Relaxed structures: In0.1875Ga0.8125P0.8125Sb0.1875/AlAs on In0.4375Ga0.5625P(001)

Each layer is strained to the substrate's lattice, and an alloy is one quasirandom cell.

Bulk In0.1875Ga0.8125P0.8125Sb0.1875, strained in its (001) plane (13 Ga, 3 In, 13 P and 3 Sb atoms), relaxed in r2SCAN+rVV10:
32
Lattice="7.9649 0 0 0 7.9649 0 0 0 11.2996" pbc="T T T"
In 0.14 0.006 0.58
Ga 3.874 7.946 0.577
In 0.017 3.981 0.745
Ga 3.95 4.01 0.715
P 2.128 7.944 2.142
Sb 5.88 7.957 2.144
P 2.107 4.004 2.163
P 5.851 4.019 2.174
Ga 2.16 2.003 3.415
Ga 2.054 5.958 3.525
Ga 5.774 2.126 3.563
Ga 5.932 5.874 3.665
Sb 0.031 1.949 4.861
P 0.054 5.99 4.864
P 3.917 2.037 4.992
P 3.944 5.932 4.99
Ga 0.153 7.819 6.341
Ga 3.867 7.961 6.25
Ga 3.943 3.991 6.395
In 0.006 4.092 6.525
P 2.041 7.935 7.769
Sb 5.957 7.944 7.763
P 2.12 3.996 7.861
P 5.826 4.001 7.871
Ga 2.041 1.999 9.127
Ga 2.058 5.957 9.154
Ga 5.919 2.096 9.259
Ga 5.895 5.87 9.291
P 0.037 2.048 10.415
P 0.033 5.921 10.421
P 3.936 2.019 10.617
P 3.931 5.947 10.618

Bulk AlAs, strained in its (001) plane (AlAs), relaxed in r2SCAN+rVV10:
{"group": "I-4m2", "cell": {"a": 3.982, "c": 5.696}, "sites": [["Al", "2d", 0, 0.5, 0.75], ["As", "2b", 0, 0, 0.5]]}

A superlattice of the two layers (24 Al, 24 As, 19 Ga, 5 In, 19 P and 5 Sb atoms), relaxed in r2SCAN:
96
Lattice="7.9649 0 0 0 7.9649 0 0 0 34.049" pbc="T T T"
Ga 3.864 7.926 0.594
In 0.154 0.008 0.67
Ga 3.987 4.029 0.751
In 7.943 3.983 0.804
P 2.111 4.013 2.171
P 5.843 4.026 2.247
P 2.149 7.939 2.193
Sb 5.861 7.948 2.18
Ga 2.169 2.015 3.439
Ga 5.763 2.113 3.605
Ga 2.059 5.95 3.564
Ga 5.93 5.883 3.722
Sb 0.033 1.946 4.881
P 0.058 5.989 4.904
P 3.911 2.039 5.032
P 3.941 5.931 5.036
Ga 3.863 7.962 6.287
Ga 3.942 3.99 6.433
Ga 0.157 7.823 6.37
In 0.005 4.083 6.553
P 2.039 7.939 7.8
Sb 5.959 7.948 7.791
P 2.118 3.994 7.892
P 5.827 4 7.901
Ga 2.042 1.999 9.156
Ga 2.057 5.961 9.177
Ga 5.918 2.098 9.29
Ga 5.896 5.871 9.316
P 0.04 2.051 10.436
P 0.037 5.92 10.44
P 3.934 2.015 10.648
P 3.927 5.951 10.641
In 0.139 0.006 11.886
Ga 3.878 7.944 11.913
Ga 3.938 4.013 12.032
In 0.034 3.983 12.063
P 2.11 3.999 13.506
P 5.853 4.021 13.453
P 2.112 7.943 13.458
Sb 5.899 7.958 13.465
Ga 2.149 1.981 14.751
Ga 5.805 2.148 14.854
Ga 2.048 5.973 14.852
Ga 5.945 5.852 14.953
Sb 0.021 2.008 16.219
P 0.033 5.939 16.208
P 3.95 2.014 16.283
P 3.968 5.952 16.281
Al 3.949 3.99 17.621
Al 3.988 7.957 17.577
Al 0.039 4.122 17.71
Al 7.963 7.808 17.656
As 5.953 4.007 19.041
As 2.013 7.937 19.038
As 5.954 7.936 19.041
As 2.019 4.01 19.109
Al 5.979 1.99 20.438
Al 1.989 1.976 20.458
Al 2.023 5.99 20.514
Al 5.943 5.971 20.491
As 3.989 1.985 21.873
As 7.961 1.987 21.872
As 3.989 5.977 21.944
As 7.96 5.977 21.882
Al 3.986 0.015 23.326
Al 7.962 0.001 23.3
Al 0 3.98 23.296
Al 3.983 3.965 23.321
As 1.982 0.005 24.727
As 5.983 0.005 24.727
As 1.982 3.977 24.729
As 5.983 3.977 24.729
Al 5.983 1.987 26.148
Al 1.982 5.975 26.145
Al 5.981 5.978 26.141
Al 1.979 1.99 26.152
As 3.984 1.985 27.547
As 3.985 5.982 27.545
As 7.96 1.984 27.581
As 7.96 5.981 27.581
Al 3.995 3.983 28.946
Al -0.001 0.004 29.018
Al 3.978 0.001 28.975
Al 7.948 3.979 28.99
As 2.01 3.978 30.346
As 2.01 0.008 30.424
As 5.948 0.008 30.418
As 5.948 3.978 30.409
Al 2.027 2.034 31.813
Al 2.004 5.935 31.787
Al 5.944 5.975 31.827
Al 5.929 1.994 31.851
As 0.013 2.036 33.149
As 0.009 5.938 33.15
As 3.958 2.031 33.327
As 3.954 5.934 33.253
